Relaxed structures from a DFT study of interstitial H in amorphous In-Sn oxide (In:Sn = 9:1)

They can include metastable forms and reference structures, such as a clean host or a free molecule. Learned potentials proposed many of the starting structures, and made any amorphous part.

A periodic cell (HIn54O93Sn6, charge +1), relaxed in r2SCAN:
154
Lattice="12.5471 0 0 0 12.5471 0 0 0 12.5471" pbc="T T T"
In 4.893 4.661 0.213
Sn 10.808 5.012 0.25
O 11.624 0.117 0.45
In 3.81 1.627 0.516
O 2.031 11.242 0.479
O 12.366 3.731 0.908
O 1.678 1.465 1.073
O 7.002 4.823 1.139
O 11.875 6.552 1.198
O 9.334 11.217 1.245
O 7.828 1.765 1.266
O 9.39 7.93 1.298
In 5.075 11.289 1.298
O 6.419 7.882 1.422
Sn 1.515 9.46 1.479
In 7.947 9.499 1.464
O 3.733 9.555 1.463
O 12.038 9.733 1.46
In 1.233 5.926 1.611
O 4.72 3.143 1.712
In 12.007 1.883 1.802
O 4.141 5.927 1.755
O 9.705 4.929 1.942
In 8.03 6.381 2.105
Sn 11.165 11.494 2.177
O 4.069 0.292 2.291
O 2.009 7.729 2.348
O 6.8 11.169 2.36
In 6.786 3.186 2.489
In 8.239 0.235 2.578
In 4.569 7.886 2.551
In 11.05 8.026 2.561
In 2.08 12.359 2.682
O 10.298 0.757 2.827
H 2.538 2.524 2.919
O 0.107 0.159 3.119
O 1.621 10.403 3.241
In 3.816 4.734 3.444
O 1.643 5.274 3.545
O 8.161 9.184 3.542
O 11.941 2.936 3.612
O 6.648 1.44 3.749
O 2.845 2.725 3.818
O 10.815 10.321 3.76
In 10.255 4.338 3.877
O 8.232 3.717 4.028
O 7.22 6.479 4.135
O 10.084 6.69 4.081
O 12.462 8.098 4.18
In 4.672 0.993 4.261
O 4.982 9.207 4.321
O 5.496 4.044 4.413
O 3.868 6.793 4.364
In 1.852 7.332 4.509
In 6.792 10.487 4.468
O 8.43 12.19 4.649
O 2.817 12.394 4.738
In 0.171 10.204 4.762
In 11.603 1.116 4.86
In 1.018 3.77 4.912
In 8.567 7.915 5.113
Sn 7.187 4.893 5.404
O 5.482 11.815 5.39
In 7.979 1.64 5.458
O 11.659 4.721 5.519
O 9.987 2.209 5.628
In 3.737 10.537 5.605
In 11.455 6.856 5.73
In 9.742 10.885 5.666
O 1.902 9.437 5.797
O 11.717 11.769 5.896
O 0.674 2.023 6.011
In 4.944 7.493 6.026
O 2.737 4.468 6.074
O 10.415 8.796 6.059
O 4.471 1.626 6.249
O 7.908 9.892 6.168
O 9.001 5.04 6.392
O 0.935 6.815 6.377
O 6.919 3.202 6.533
In 4.63 3.67 6.537
In 2.426 0.929 6.562
O 5.642 5.63 6.73
O 7.664 7.356 6.924
In 10.581 3.676 7.05
O 5.112 9.348 7.074
O 7.544 0.842 7.405
O 3.535 11.784 7.438
O 3.322 7.406 7.498
In 5.597 12.454 7.465
In 1.337 8.486 7.633
In 2.19 5.53 7.807
O 10.892 6.807 7.821
O 9.834 11.082 7.932
In 7.135 9.111 8.009
O 0.978 0.189 8.075
O 2.642 2.364 8.226
In 8.772 6.099 8.239
In 10.349 8.901 8.155
O 11.139 2.039 8.265
O 0.409 4.453 8.33
O 12.224 9.659 8.415
In 11.725 11.861 8.524
In 0.63 2.33 8.569
In 6.98 2.773 8.625
O 5.074 3.618 8.649
O 6.836 11.064 8.796
In 4.155 8.822 8.94
O 10.226 4.554 9.024
In 8.552 12.451 9.02
O 7.452 4.9 9.331
In 5.449 5.697 9.257
O 1.023 6.95 9.268
O 8.832 8.12 9.332
O 2.14 9.47 9.275
In 2.385 11.662 9.263
O 5.562 0.94 9.399
Sn 11.833 5.838 9.399
O 5.993 7.849 9.365
O 3.374 5.503 9.583
O 8.368 1.978 9.906
In 3.935 2.244 9.859
O 4.15 10.735 10.023
O 10.452 0.22 10.078
In 10.449 2.541 10.215
O 0.466 11.388 10.401
O 11.335 7.549 10.493
In 0.072 9.31 10.587
O 0.182 2.117 10.741
In 5.904 11.647 10.659
O 2.784 0.602 10.791
In 2.349 6.801 10.917
O 3.985 8.051 11.09
O 12.122 4.942 11.167
O 10.602 9.861 11.219
O 7.943 12.179 11.194
O 5.906 5.945 11.408
Sn 9.578 8.103 11.363
O 6.206 3.246 11.456
In 7.785 4.673 11.525
O 3.353 3.183 11.684
In 6.05 8.026 11.73
In 1.194 3.625 11.807
O 9.296 6.141 11.792
In 3.35 9.905 11.806
In 9.958 11.715 11.814
In 0.95 0.274 11.856
In 7.268 1.541 11.866
O 9.665 3.496 11.906
O 7.899 9.02 11.867
O 1.493 8.656 12.055
O 5.546 10.151 12.153
O 5.392 0.385 12.387
O 2.141 5.412 12.413

A periodic cell (HIn54O93Sn6, charge +1), relaxed in HSE06:
154
Lattice="12.5471 0 0 0 12.5471 0 0 0 12.5471" pbc="T T T"
In 4.947 4.663 0.246
Sn 10.818 5.009 0.254
O 11.626 0.091 0.44
O 2.046 11.231 0.442
In 3.817 1.643 0.54
O 12.322 3.664 0.871
O 1.708 1.435 1.075
O 7.015 4.819 1.166
O 11.901 6.513 1.231
O 9.334 11.195 1.236
O 7.802 1.732 1.272
In 5.088 11.295 1.291
O 6.393 7.889 1.439
O 9.37 7.899 1.412
Sn 1.525 9.491 1.463
In 7.96 9.472 1.505
O 3.742 9.571 1.453
O 12.054 9.721 1.462
In 1.29 5.979 1.607
O 4.751 3.14 1.707
In 11.963 1.863 1.804
O 4.108 5.923 1.753
O 9.72 4.923 1.939
In 8.04 6.364 2.119
Sn 11.165 11.479 2.16
O 4.08 0.283 2.305
O 2.019 7.774 2.353
O 6.799 11.156 2.366
In 6.804 3.169 2.499
In 4.553 7.905 2.55
In 8.237 0.212 2.582
In 11.076 7.999 2.566
In 2.081 12.394 2.696
O 10.288 0.73 2.797
H 2.497 2.574 2.887
O 0.097 0.174 3.092
O 1.607 10.441 3.215
In 3.815 4.749 3.454
O 1.635 5.304 3.545
O 11.913 2.935 3.608
O 8.131 9.189 3.582
O 10.813 10.308 3.73
O 6.655 1.44 3.769
O 2.807 2.78 3.778
In 10.264 4.358 3.87
O 8.25 3.709 4.034
O 7.269 6.457 4.138
O 10.117 6.667 4.115
O 12.467 8.099 4.18
In 4.695 0.956 4.275
O 4.961 9.22 4.33
O 5.498 4.059 4.404
O 3.858 6.81 4.355
In 1.846 7.339 4.51
In 6.782 10.479 4.494
O 8.428 12.185 4.647
In 0.168 10.202 4.729
O 2.828 12.404 4.74
In 11.611 1.115 4.856
In 1.018 3.773 4.897
In 8.585 7.907 5.112
Sn 7.193 4.879 5.396
O 5.481 11.806 5.414
In 7.984 1.626 5.47
O 11.663 4.705 5.533
In 3.728 10.539 5.61
In 9.748 10.883 5.644
O 9.988 2.158 5.664
In 11.468 6.846 5.742
O 1.893 9.446 5.786
O 11.714 11.756 5.828
O 0.689 2.018 5.973
In 4.909 7.485 6.03
O 10.422 8.798 6.041
O 2.741 4.47 6.086
O 4.454 1.642 6.229
O 7.921 9.905 6.184
O 8.987 5.007 6.404
O 0.938 6.829 6.377
O 6.912 3.196 6.53
In 4.639 3.679 6.532
In 2.42 0.936 6.562
O 5.662 5.641 6.693
O 7.719 7.37 6.933
In 10.567 3.662 7.039
O 5.11 9.326 7.072
O 7.523 0.842 7.411
O 3.531 11.796 7.429
O 3.309 7.414 7.491
In 5.587 12.459 7.477
In 1.333 8.495 7.626
In 2.195 5.541 7.808
O 10.902 6.817 7.821
O 9.858 11.101 7.927
In 7.122 9.109 7.994
O 0.949 0.182 8.073
In 10.344 8.911 8.116
O 2.63 2.341 8.23
In 8.785 6.09 8.225
O 11.15 2.081 8.289
O 0.452 4.46 8.379
O 12.215 9.64 8.436
In 0.632 2.328 8.597
In 6.971 2.781 8.622
In 11.728 11.839 8.59
O 5.072 3.622 8.651
O 6.832 11.065 8.796
In 4.155 8.819 8.939
O 10.238 4.577 9.006
In 8.545 12.451 9.01
O 2.154 9.482 9.237
In 2.378 11.657 9.246
O 7.457 4.918 9.338
In 5.462 5.698 9.293
O 1.028 6.96 9.278
O 8.846 8.137 9.314
O 5.543 0.944 9.399
Sn 11.845 5.84 9.399
O 5.987 7.849 9.359
O 3.396 5.54 9.566
O 8.357 1.984 9.89
In 3.914 2.233 9.856
O 4.147 10.731 10.018
O 10.429 0.221 10.086
In 10.431 2.556 10.21
O 0.458 11.37 10.407
O 11.336 7.54 10.496
In 0.061 9.297 10.597
In 5.892 11.654 10.649
O 2.755 0.59 10.744
O 0.187 2.114 10.746
In 2.361 6.803 10.908
O 3.988 8.057 11.093
O 12.103 4.941 11.166
O 10.588 9.85 11.22
O 7.93 12.195 11.184
Sn 9.565 8.1 11.293
O 5.919 5.957 11.433
O 6.239 3.267 11.48
In 7.806 4.69 11.525
O 3.34 3.166 11.684
In 1.174 3.625 11.812
O 9.302 6.167 11.822
In 6.042 8.037 11.759
In 3.357 9.91 11.798
In 9.941 11.702 11.812
In 0.96 0.267 11.853
In 7.253 1.541 11.868
O 9.656 3.522 11.884
O 7.913 8.968 11.912
O 1.498 8.662 12.046
O 5.548 10.164 12.142
O 5.369 0.391 12.379
O 2.098 5.42 12.39

A periodic cell (In54O93Sn6), relaxed in r2SCAN:
153
Lattice="12.5471 0 0 0 12.5471 0 0 0 12.5471" pbc="T T T"
In 4.908 4.655 0.193
Sn 10.819 5.009 0.253
O 11.615 0.089 0.442
O 2.075 11.212 0.381
In 3.78 1.641 0.59
O 12.332 3.695 0.89
O 1.634 1.424 1.024
O 7.018 4.833 1.132
O 7.83 1.76 1.249
O 11.906 6.534 1.209
O 9.321 11.197 1.242
O 9.402 7.939 1.314
In 5.032 11.287 1.301
O 6.406 7.864 1.427
Sn 1.562 9.516 1.49
O 3.748 9.528 1.454
In 7.93 9.493 1.473
O 12.072 9.739 1.468
In 1.3 5.969 1.594
O 4.777 3.145 1.711
O 4.078 5.882 1.73
In 11.973 1.868 1.793
O 9.718 4.925 1.945
In 8.053 6.382 2.101
Sn 11.151 11.486 2.171
O 4.058 0.29 2.308
O 6.777 11.167 2.345
O 2.022 7.768 2.372
In 6.838 3.195 2.486
In 8.21 0.227 2.572
In 4.547 7.841 2.557
In 11.088 8.021 2.553
In 2.063 0 2.799
O 10.266 0.748 2.796
O 0.061 0.173 3.139
O 1.648 10.514 3.218
In 3.8 4.545 3.352
O 1.642 5.247 3.516
O 8.146 9.211 3.549
O 11.945 2.908 3.61
O 6.635 1.457 3.749
O 10.827 10.307 3.755
O 2.943 2.65 3.92
In 10.297 4.344 3.878
O 8.267 3.724 4.025
O 7.249 6.489 4.127
O 10.103 6.703 4.069
O 12.493 8.098 4.182
In 4.599 1.171 4.264
O 3.876 6.741 4.343
O 4.967 9.197 4.324
O 5.533 4.067 4.408
In 1.859 7.246 4.514
In 6.765 10.509 4.47
O 8.428 12.196 4.644
In 0.204 10.212 4.737
In 1.138 3.654 4.83
O 2.798 12.426 4.801
In 11.597 1.117 4.884
In 8.578 7.929 5.101
Sn 7.208 4.904 5.395
O 5.458 11.854 5.363
In 7.974 1.647 5.451
O 11.704 4.714 5.497
O 9.985 2.207 5.641
In 3.732 10.571 5.588
In 11.462 6.845 5.725
In 9.744 10.882 5.651
O 1.907 9.468 5.806
O 11.714 11.757 5.891
O 0.656 2.019 6.044
In 4.915 7.497 5.998
O 2.729 4.494 6.114
O 10.416 8.793 6.051
O 7.904 9.908 6.16
O 4.522 1.636 6.334
O 9.03 5.054 6.375
O 0.932 6.828 6.391
O 6.942 3.222 6.533
In 4.627 3.705 6.515
In 2.446 0.966 6.595
O 5.664 5.656 6.73
O 7.708 7.373 6.928
In 10.626 3.691 7.035
O 5.12 9.345 7.062
O 7.548 0.85 7.402
O 3.54 11.789 7.446
In 5.595 12.475 7.447
O 3.315 7.412 7.495
In 1.337 8.501 7.626
In 2.168 5.527 7.824
O 10.898 6.809 7.822
O 9.831 11.078 7.928
In 7.132 9.118 7.996
O 0.969 0.185 8.073
In 10.342 8.899 8.144
O 2.625 2.39 8.249
In 8.78 6.095 8.232
O 11.122 2.043 8.266
O 0.383 4.447 8.339
O 12.219 9.648 8.423
In 11.721 11.849 8.527
In 0.614 2.321 8.577
In 6.974 2.776 8.616
O 5.071 3.626 8.645
O 6.838 11.07 8.792
In 4.161 8.82 8.922
O 10.218 4.558 9.02
In 8.544 12.453 9.017
In 5.452 5.703 9.244
O 7.455 4.904 9.326
O 1.017 6.945 9.262
O 8.841 8.12 9.344
O 2.138 9.46 9.29
In 2.381 11.652 9.251
O 5.572 0.948 9.409
Sn 11.825 5.838 9.406
O 6.002 7.853 9.358
O 3.377 5.511 9.585
O 8.354 1.982 9.911
In 3.935 2.241 9.869
O 4.162 10.723 9.995
O 10.436 0.217 10.075
In 10.435 2.545 10.212
O 0.444 11.378 10.387
O 11.34 7.543 10.511
In 0.074 9.302 10.603
O 2.763 0.6 10.736
O 0.161 2.106 10.738
In 5.892 11.652 10.656
In 2.341 6.806 10.91
O 3.993 8.04 11.076
O 12.112 4.929 11.164
O 10.601 9.859 11.232
O 7.929 12.181 11.197
O 6.2 3.262 11.449
O 5.917 5.951 11.4
Sn 9.577 8.105 11.363
In 7.794 4.677 11.514
O 3.349 3.163 11.71
In 6.047 8.03 11.732
In 0.955 0.251 11.843
In 1.179 3.597 11.819
O 9.298 6.149 11.809
In 3.35 9.89 11.774
In 9.943 11.714 11.815
In 7.23 1.538 11.859
O 9.655 3.505 11.901
O 7.897 9.014 11.878
O 1.491 8.621 12.066
O 5.541 10.156 12.149
O 5.354 0.396 12.389
O 2.116 5.396 12.378

A periodic cell (In54O93Sn6), relaxed in HSE06:
153
Lattice="12.5471 0 0 0 12.5471 0 0 0 12.5471" pbc="T T T"
In 4.96 4.658 0.221
Sn 10.826 5.008 0.256
O 11.614 0.065 0.433
O 2.072 11.192 0.354
In 3.78 1.654 0.606
O 12.301 3.644 0.859
O 1.653 1.392 1.024
O 7.033 4.827 1.158
O 11.923 6.501 1.236
O 9.323 11.177 1.233
O 7.805 1.731 1.257
In 5.048 11.296 1.296
O 6.382 7.875 1.444
O 9.377 7.909 1.431
O 3.75 9.544 1.449
Sn 1.563 9.524 1.474
In 7.943 9.47 1.514
O 12.082 9.724 1.472
In 1.332 5.988 1.588
O 4.796 3.146 1.707
O 4.07 5.879 1.727
In 11.955 1.849 1.794
O 9.737 4.915 1.945
In 8.064 6.361 2.119
Sn 11.153 11.472 2.155
O 4.056 0.284 2.308
O 6.779 11.159 2.349
O 2.024 7.785 2.363
In 6.854 3.18 2.498
In 8.212 0.209 2.575
In 4.535 7.862 2.557
In 11.107 7.997 2.562
O 10.262 0.724 2.766
In 2.062 12.542 2.798
O 0.059 0.179 3.113
O 1.631 10.523 3.196
In 3.815 4.551 3.347
O 1.647 5.249 3.507
O 11.935 2.904 3.607
O 8.115 9.224 3.591
O 10.825 10.295 3.727
O 6.629 1.462 3.769
O 2.962 2.679 3.913
In 10.309 4.352 3.872
O 8.284 3.72 4.03
O 7.295 6.471 4.13
O 10.132 6.683 4.103
O 12.5 8.093 4.18
In 4.593 1.174 4.267
O 3.864 6.765 4.333
O 4.947 9.213 4.337
O 5.542 4.083 4.4
In 1.849 7.236 4.501
In 6.752 10.513 4.497
O 8.425 12.198 4.64
In 0.197 10.206 4.712
In 1.155 3.649 4.821
O 2.804 12.437 4.794
In 11.605 1.116 4.876
In 8.595 7.926 5.098
Sn 7.213 4.894 5.389
O 5.45 11.853 5.382
In 7.972 1.638 5.46
O 11.7 4.697 5.51
In 3.722 10.58 5.591
In 9.747 10.884 5.628
O 9.984 2.164 5.662
In 11.475 6.832 5.737
O 1.892 9.495 5.807
O 11.707 11.749 5.824
O 0.674 2.01 6.011
In 4.881 7.495 6.001
O 10.424 8.798 6.031
O 2.734 4.492 6.135
O 7.915 9.93 6.177
O 4.505 1.651 6.326
O 9.011 5.026 6.392
O 0.937 6.841 6.383
O 6.934 3.221 6.532
In 4.637 3.716 6.515
In 2.438 0.963 6.597
O 5.682 5.67 6.695
O 7.761 7.395 6.935
In 10.601 3.678 7.022
O 5.117 9.327 7.063
O 7.53 0.855 7.407
O 3.533 11.801 7.441
In 5.58 12.494 7.448
O 3.303 7.425 7.488
In 1.335 8.512 7.616
In 2.176 5.544 7.827
O 10.907 6.819 7.819
O 9.853 11.096 7.925
In 7.116 9.122 7.98
O 0.938 0.178 8.076
In 10.337 8.909 8.103
In 8.79 6.092 8.219
O 11.131 2.085 8.283
O 2.612 2.36 8.256
O 0.429 4.457 8.389
O 12.209 9.63 8.439
In 0.613 2.322 8.596
In 6.965 2.785 8.614
In 11.721 11.828 8.589
O 5.07 3.635 8.652
O 6.833 11.075 8.792
In 4.161 8.818 8.923
O 10.232 4.581 9.002
In 8.536 12.454 9.006
In 2.373 11.646 9.237
O 7.461 4.925 9.333
In 5.465 5.709 9.277
O 1.022 6.957 9.271
O 8.853 8.139 9.323
O 2.149 9.472 9.255
O 5.552 0.953 9.408
Sn 11.838 5.841 9.403
O 5.995 7.855 9.352
O 3.399 5.552 9.57
O 8.344 1.99 9.896
In 3.914 2.229 9.866
O 4.156 10.721 9.995
O 10.413 0.218 10.081
In 10.419 2.559 10.204
O 0.436 11.36 10.396
O 11.337 7.535 10.507
In 0.064 9.287 10.606
In 5.879 11.66 10.645
O 2.737 0.585 10.704
O 0.163 2.107 10.739
In 2.352 6.81 10.905
O 3.996 8.048 11.084
O 12.095 4.934 11.165
O 10.588 9.848 11.232
O 7.917 12.197 11.188
Sn 9.564 8.104 11.293
O 5.932 5.965 11.423
O 6.236 3.284 11.475
In 7.814 4.697 11.514
O 3.337 3.147 11.706
In 0.96 0.243 11.84
In 1.161 3.601 11.813
O 9.304 6.176 11.839
In 6.04 8.042 11.764
In 3.357 9.895 11.769
In 9.928 11.701 11.812
In 7.217 1.539 11.864
O 9.651 3.532 11.878
O 7.911 8.964 11.922
O 1.493 8.624 12.05
O 5.54 10.172 12.141
O 5.336 0.406 12.38
O 2.081 5.403 12.359

A periodic cell (HIn54O93Sn6, charge +1), relaxed in r2SCAN:
154
Lattice="12.5471 0 0 0 12.5471 0 0 0 12.5471" pbc="T T T"
In 4.617 4.725 0.153
Sn 11.042 4.989 0.275
O 1.975 11.202 0.309
O 11.413 0.224 0.416
In 3.896 1.65 0.631
O 1.81 1.386 0.941
O 0.182 3.962 1.07
O 8.098 1.8 1.213
O 9.369 7.963 1.199
O 9.253 11.267 1.228
In 10.287 2.124 1.258
O 7.318 5.06 1.328
O 11.839 6.586 1.278
O 3.668 9.524 1.322
In 7.896 9.581 1.326
In 4.96 11.24 1.304
O 6.26 8.03 1.382
Sn 1.508 9.507 1.438
O 12.026 9.819 1.477
In 1.235 5.862 1.606
O 4.863 3.22 1.696
O 10.113 4.133 1.902
O 4.258 5.905 1.861
Sn 11.098 11.573 2.149
O 4.067 0.266 2.323
O 1.981 7.736 2.312
O 6.733 11.137 2.346
In 7.734 6.797 2.381
In 6.868 3.339 2.468
In 4.392 7.91 2.527
In 10.989 8.119 2.546
In 8.075 0.199 2.64
H 12.474 3.11 2.598
In 1.975 0.07 2.696
O 10.152 0.794 2.863
O 1.756 10.502 3.153
O 0.002 12.427 3.338
O 7.996 8.91 3.389
O 12.151 2.93 3.517
In 3.828 4.643 3.47
O 1.661 5.303 3.571
O 6.673 1.546 3.679
O 10.693 10.325 3.718
O 3.005 2.71 3.924
O 8.205 3.883 4.042
In 10.265 4.331 3.959
O 9.957 6.658 3.967
O 12.4 8.162 4.147
In 4.603 1.198 4.229
O 4.836 9.299 4.183
O 6.99 6.604 4.424
O 3.811 6.817 4.374
In 6.672 10.392 4.404
In 1.787 7.334 4.477
O 5.509 4.085 4.554
In 0.183 10.36 4.6
O 8.381 12.206 4.682
O 2.739 12.487 4.724
In 11.64 1.137 4.809
In 1.215 3.692 4.859
In 8.549 7.92 5.188
O 5.447 11.851 5.289
O 10.051 2.37 5.449
In 8.019 1.676 5.459
O 11.708 4.762 5.454
Sn 7.177 4.911 5.524
In 3.652 10.615 5.463
In 11.426 6.874 5.694
In 9.706 10.871 5.66
O 1.818 9.535 5.752
O 11.634 11.786 5.941
O 0.65 2.044 6.005
In 4.898 7.435 6.005
O 7.852 9.84 6.036
O 2.761 4.531 6.138
O 10.363 8.744 6.067
O 4.552 1.608 6.315
O 0.89 6.871 6.354
In 2.441 0.949 6.545
O 9.034 5.047 6.456
O 6.983 3.198 6.596
In 4.598 3.661 6.606
O 5.639 5.644 6.894
In 10.713 3.747 7.048
O 5.149 9.289 6.988
O 7.798 7.376 7.066
O 7.585 0.837 7.392
O 3.538 11.765 7.381
In 5.602 12.459 7.381
O 3.261 7.456 7.464
In 1.288 8.548 7.577
In 2.14 5.583 7.809
O 10.906 6.755 7.84
O 9.753 10.979 7.908
O 0.963 0.19 8.015
In 7.098 9.105 7.989
O 11.149 2.012 8.161
O 2.658 2.39 8.169
In 10.292 8.823 8.185
O 0.342 4.439 8.258
In 8.808 6.049 8.356
O 12.158 9.633 8.413
In 11.697 11.82 8.384
In 0.65 2.321 8.543
In 7.015 2.785 8.671
O 5.097 3.588 8.722
O 6.812 11.05 8.744
In 4.127 8.832 8.869
In 8.525 12.406 8.99
O 10.268 4.496 9.109
In 5.433 5.709 9.241
O 1.015 6.95 9.229
In 2.347 11.65 9.197
O 2.095 9.493 9.252
O 5.622 0.938 9.405
Sn 11.856 5.822 9.438
O 5.967 7.867 9.372
O 7.44 4.915 9.456
O 8.879 8.001 9.463
O 3.358 5.515 9.567
In 3.916 2.162 9.821
O 4.155 10.727 9.935
O 10.432 0.166 9.97
O 8.391 1.996 9.967
In 10.507 2.437 10.123
O 0.393 11.417 10.366
O 11.37 7.502 10.573
In 0.039 9.332 10.584
In 5.873 11.658 10.627
O 2.762 0.568 10.666
O 0.246 2.134 10.699
In 2.292 6.79 10.913
O 3.921 8.073 11.016
O 12.363 5 11.206
O 7.935 12.157 11.16
O 10.58 9.801 11.273
O 5.805 5.979 11.474
Sn 9.606 8.011 11.472
O 3.426 3.114 11.677
O 6.313 3.326 11.698
In 7.664 4.883 11.695
In 5.958 8.086 11.685
In 3.268 9.924 11.692
In 9.948 11.671 11.745
In 0.924 0.297 11.836
In 7.252 1.528 11.834
O 9.456 5.948 11.815
O 7.868 8.947 11.818
In 1.306 3.53 11.92
O 10.185 3.195 12.02
O 1.429 8.605 12.034
O 5.517 10.202 12.12
O 5.443 0.412 12.417
O 2.386 5.409 12.453

A periodic cell (HIn54O93Sn6, charge +1), relaxed in HSE06:
154
Lattice="12.5471 0 0 0 12.5471 0 0 0 12.5471" pbc="T T T"
In 4.614 4.733 0.158
Sn 11.067 4.948 0.288
O 1.939 11.187 0.285
O 11.407 0.189 0.395
In 3.914 1.656 0.657
O 1.841 1.345 0.934
O 0.229 3.952 1.075
O 8.092 1.787 1.205
In 10.285 2.081 1.236
O 9.387 7.958 1.214
O 9.259 11.263 1.209
O 11.849 6.532 1.31
O 3.639 9.536 1.27
In 7.926 9.578 1.323
In 4.971 11.214 1.326
O 7.33 5.085 1.37
O 6.229 8.055 1.375
Sn 1.491 9.504 1.412
O 12.021 9.795 1.487
In 1.252 5.843 1.61
O 4.884 3.239 1.703
O 10.156 4.074 1.909
O 4.268 5.921 1.869
Sn 11.098 11.56 2.132
O 4.076 0.249 2.32
O 1.972 7.738 2.288
O 6.765 11.149 2.33
In 6.912 3.328 2.438
In 7.661 6.83 2.405
In 4.358 7.948 2.497
In 11.007 8.077 2.541
H 12.491 3.112 2.618
In 1.972 0.038 2.673
In 8.082 0.209 2.656
O 10.154 0.779 2.833
O 1.721 10.498 3.127
O 12.541 12.438 3.311
In 3.862 4.645 3.449
O 7.959 8.871 3.364
O 12.193 2.946 3.543
O 1.707 5.31 3.579
O 6.672 1.574 3.683
O 10.681 10.337 3.702
O 3.051 2.743 3.935
O 8.213 3.895 4.044
In 10.282 4.321 3.955
O 9.992 6.654 4.003
O 4.755 9.487 3.987
O 12.403 8.164 4.136
In 4.602 1.188 4.229
O 3.813 6.913 4.367
In 6.621 10.383 4.362
O 7.036 6.61 4.487
In 1.775 7.347 4.457
O 5.489 4.16 4.622
In 0.159 10.352 4.58
O 8.406 12.254 4.69
O 2.735 12.506 4.704
In 11.66 1.141 4.808
In 1.264 3.691 4.862
In 8.582 7.941 5.175
O 5.448 11.86 5.298
O 10.065 2.376 5.446
In 3.625 10.632 5.414
In 8.037 1.681 5.473
O 11.689 4.768 5.467
Sn 7.2 4.897 5.532
In 9.702 10.886 5.641
In 11.433 6.879 5.707
O 1.796 9.553 5.747
O 11.625 11.784 5.912
O 0.674 2.046 5.988
O 10.392 8.772 6.041
O 7.83 9.86 5.953
In 4.809 7.326 6.08
O 2.779 4.548 6.183
O 4.53 1.618 6.307
O 0.897 6.883 6.338
In 2.427 0.938 6.544
O 8.997 5.045 6.524
O 6.982 3.188 6.596
In 4.609 3.663 6.612
O 5.104 9.229 6.896
O 5.717 5.667 6.953
In 10.705 3.777 7.056
O 8.045 7.538 7.162
O 7.574 0.849 7.404
O 3.527 11.769 7.357
In 5.58 12.497 7.365
O 3.229 7.436 7.504
In 1.245 8.55 7.563
In 2.12 5.577 7.847
O 10.941 6.752 7.852
In 7.014 9.159 7.886
O 9.726 10.958 7.893
O 0.918 0.172 8.006
In 10.196 8.778 8.148
O 11.142 2.067 8.171
O 2.635 2.35 8.182
O 0.356 4.44 8.304
In 8.816 6.038 8.421
O 12.088 9.571 8.439
In 11.687 11.747 8.41
In 0.635 2.308 8.556
In 7.009 2.794 8.672
O 5.09 3.58 8.721
O 6.771 11.058 8.708
In 4.103 8.838 8.859
In 8.507 12.393 8.973
O 10.277 4.518 9.13
O 2.088 9.511 9.179
In 2.33 11.646 9.165
In 5.436 5.713 9.266
O 1.022 6.947 9.252
O 5.957 7.896 9.32
O 5.6 0.94 9.4
O 7.423 4.914 9.486
Sn 11.861 5.832 9.47
O 3.374 5.527 9.579
O 8.977 7.884 9.579
In 3.897 2.149 9.82
O 10.408 0.151 9.942
O 4.139 10.722 9.922
O 8.375 2.011 9.972
In 10.486 2.44 10.115
O 0.38 11.388 10.353
O 2.749 0.543 10.632
In 0.007 9.309 10.589
In 5.845 11.673 10.613
O 0.271 2.116 10.705
O 11.431 7.452 10.699
In 2.31 6.803 10.918
O 3.927 8.096 10.995
O 7.92 12.162 11.124
O 12.36 4.956 11.214
O 10.571 9.78 11.299
O 5.803 6.005 11.492
Sn 9.639 7.973 11.529
O 3.432 3.099 11.685
In 7.655 4.915 11.726
In 5.961 8.119 11.67
In 3.259 9.94 11.679
In 9.937 11.652 11.723
In 0.933 0.283 11.814
In 7.239 1.527 11.828
O 6.342 3.348 11.759
In 1.315 3.525 11.912
O 9.468 5.907 11.88
O 7.881 8.904 11.851
O 10.238 3.151 12.024
O 1.439 8.616 12.006
O 5.507 10.227 12.108
O 5.439 0.426 12.408
O 2.398 5.416 12.449
